Relaxed surfaces of K2ZnO2 (Ibam)

Miller indices refer to the conventional cell with roughly a = 5.9 Å, b = 10.4 Å, c = 5.4 Å. A slab's termination, or an adsorbate's site, needn't be the most stable one. Unless it was free, the lattice is the bulk crystal's, which may come from another functional.

A (121) slab (16 K, 16 O and 8 Zn atoms), relaxed in r2SCAN+rVV10:
40
Lattice="6.5455 0 0 0.4896 7.9471 0 0 0 27.791" pbc="T T F"
K 4.736 6.919 7.759
K 1.417 4.686 7.922
Zn 4.885 2.641 8.572
O 5.525 0.938 8.766
O 5.592 4.447 8.939
O 3.02 3.042 9.066
K 1.542 0.878 9.481
O 2.866 6.331 9.458
Zn 3.83 4.657 9.871
K 5.65 6.992 10.62
K 1.05 3.891 10.942
K 4.519 2.062 11.379
Zn 2.685 6.476 11.453
O 3.599 4.714 11.848
O 2.991 0.169 12.272
O 0.909 6.648 12.348
O 0.209 2.188 12.778
Zn 1.156 0.486 12.957
K 5.768 4.715 13.396
K 2.778 2.87 13.796
K 5.486 7.78 13.995
K 2.496 5.935 14.395
Zn 6.618 2.218 14.834
O 1.02 0.515 15.014
O 0.809 4.002 15.443
O 4.784 2.534 15.519
O 4.665 5.936 15.943
Zn 5.579 4.174 16.338
K 3.255 0.641 16.412
K 0.669 6.759 16.849
K 2.614 3.658 17.171
Zn 4.433 5.993 17.92
K 6.233 1.825 18.31
O 5.398 4.319 18.333
O 5.244 7.608 18.725
O 2.672 6.204 18.852
O 2.25 1.766 19.025
Zn 2.89 0.062 19.219
K 6.847 5.964 19.869
K 3.528 3.732 20.032

A (010) slab (12 K, 12 O and 6 Zn atoms), relaxed in r2SCAN+rVV10:
30
Lattice="5.3379 0 0 0 5.9078 0 0 0 29.1211" pbc="T T F"
K 2.669 0.922 7.778
K 0 4.986 7.778
O 0 1.806 8.403
O 2.669 4.101 8.403
Zn 1.334 2.954 9.372
Zn 4.003 2.954 9.372
O 2.669 1.84 10.355
O 0 4.068 10.355
K 0 0.797 10.95
K 2.669 5.11 10.95
K 2.669 2.146 12.972
K 0 3.762 12.972
O 0 1.106 13.562
O 2.669 4.802 13.562
Zn 1.334 0 14.561
Zn 4.003 0 14.561
O 2.669 1.106 15.559
O 0 4.802 15.559
K 0 2.146 16.149
K 2.669 3.762 16.149
K 2.669 0.797 18.171
K 0 5.11 18.171
O 0 1.84 18.766
O 2.669 4.068 18.766
Zn 1.334 2.954 19.749
Zn 4.003 2.954 19.749
O 2.669 1.806 20.718
O 0 4.101 20.718
K 0 0.922 21.343
K 2.669 4.986 21.343

A (101) slab (12 K, 12 O and 6 Zn atoms), relaxed in r2SCAN+rVV10:
30
Lattice="6.5455 0 0 -1.7027 6.3201 0 0 0 26.3609" pbc="T T F"
K -0.866 5.234 7.768
O 1.126 3.672 8.09
Zn 2.551 4.722 8.347
O 4.972 0.088 8.53
K 2.776 1.641 8.496
K -0.514 2.275 9.376
O 3.878 3.836 9.741
Zn 4.149 5.731 10.221
O 1.129 0.245 10.336
K 1.228 4.709 10.913
K 3.233 1.733 11.643
O 5.179 0 11.989
Zn 0.443 0.856 12.126
K 5.028 4.105 12.532
O 0.725 2.745 12.65
O 1.452 0.096 13.711
K 1.991 5.056 13.829
Zn 1.734 1.984 14.235
O 3.543 2.841 14.372
K 5.489 1.108 14.718
K -0.754 4.452 15.448
O 1.048 2.595 16.024
Zn 2.87 3.429 16.14
O 3.142 5.325 16.62
K 2.69 0.566 16.985
O 3.75 2.752 17.831
K 5.946 1.2 17.865
Zn 4.468 4.439 18.014
O -0.652 5.488 18.271
K 1.339 3.926 18.593

A (211) slab (20 K, 20 O and 10 Zn atoms), relaxed in r2SCAN+rVV10:
50
Lattice="6.5455 0 0 0.4738 9.9802 0 0 0 26.9831" pbc="T T F"
K 5.197 4.307 8.031
K 3.091 1.377 8.127
Zn 6.731 8.481 8.16
O 1.757 9.493 8.161
O 6.087 6.765 8.275
O 0.634 2.874 8.636
K 1.688 5.354 8.555
K 3.769 7.995 8.594
Zn 0.288 1.002 9.015
O 5.624 9.942 9.103
O 3.43 3.897 10.049
Zn 1.64 3.012 10.349
K 5.588 6.028 10.783
K 0.96 8.643 10.947
O 1.265 1.198 10.96
O 3.069 7.103 11.023
K 5.341 2.451 11.15
K 4.022 9.776 11.248
Zn 2.78 5.196 11.446
O 0.942 4.425 11.619
Zn 3.87 7.259 12.863
O 5.678 8.122 12.887
K 2.427 2.75 13.206
O 3.624 5.326 13.294
K 0.595 0.293 13.445
K 1.092 6.443 13.538
O 4.608 1.41 13.689
K 5.805 3.986 13.777
O 3.029 8.594 14.096
Zn 4.837 9.457 14.12
O 0.745 2.311 15.365
Zn 5.452 1.54 15.537
K 4.684 6.941 15.735
K 2.891 4.285 15.833
O 0.422 5.538 16.024
K 1.201 8.074 16.036
O 5.638 9.613 15.961
K 2.644 0.709 16.2
Zn 6.592 3.724 16.634
O 4.802 2.839 16.934
O 3.082 6.774 17.88
Zn 1.399 5.734 17.968
O 1.053 3.862 18.348
K 6.545 1.383 18.428
K 4.937 8.722 18.39
O 2.62 9.952 18.709
O 0.404 7.224 18.822
Zn 1.976 8.236 18.824
K 5.141 5.359 18.856
K 3.035 2.429 18.952

A (100) slab (16 K, 16 O and 8 Zn atoms), relaxed in r2SCAN+rVV10:
40
Lattice="5.3379 0 0 0 10.3912 0 0 0 27.3756" pbc="T T F"
K 0.288 3.776 8.35
K 2.38 6.615 8.35
Zn 1.334 0 8.585
O 0.257 1.325 8.887
O 2.412 9.067 8.887
O 2.633 4.248 9.596
O 0.036 6.143 9.596
K 3.204 1.812 9.866
K 4.803 8.579 9.866
Zn 4.003 5.196 10.633
Zn 1.334 5.196 10.798
K 0.343 1.63 11.57
K 2.325 8.761 11.57
O 5.304 4.206 11.839
O 2.703 6.185 11.839
O 2.651 1.005 12.583
O 0.018 9.386 12.583
K 2.856 3.624 12.894
K 5.151 6.767 12.894
Zn 4.003 0 13.573
Zn 1.334 0 13.803
K 0.187 3.624 14.481
K 2.482 6.767 14.481
O 5.32 1.005 14.792
O 2.686 9.386 14.792
O 2.635 4.206 15.536
O 0.034 6.185 15.536
K 3.012 1.63 15.806
K 4.994 8.761 15.806
Zn 4.003 5.196 16.577
Zn 1.334 5.196 16.743
K 0.535 1.812 17.51
K 2.134 8.579 17.51
O 5.302 4.248 17.78
O 2.705 6.143 17.78
O 2.926 1.325 18.489
O 5.081 9.067 18.489
Zn 4.003 0 18.791
K 2.957 3.776 19.025
K 5.049 6.615 19.025
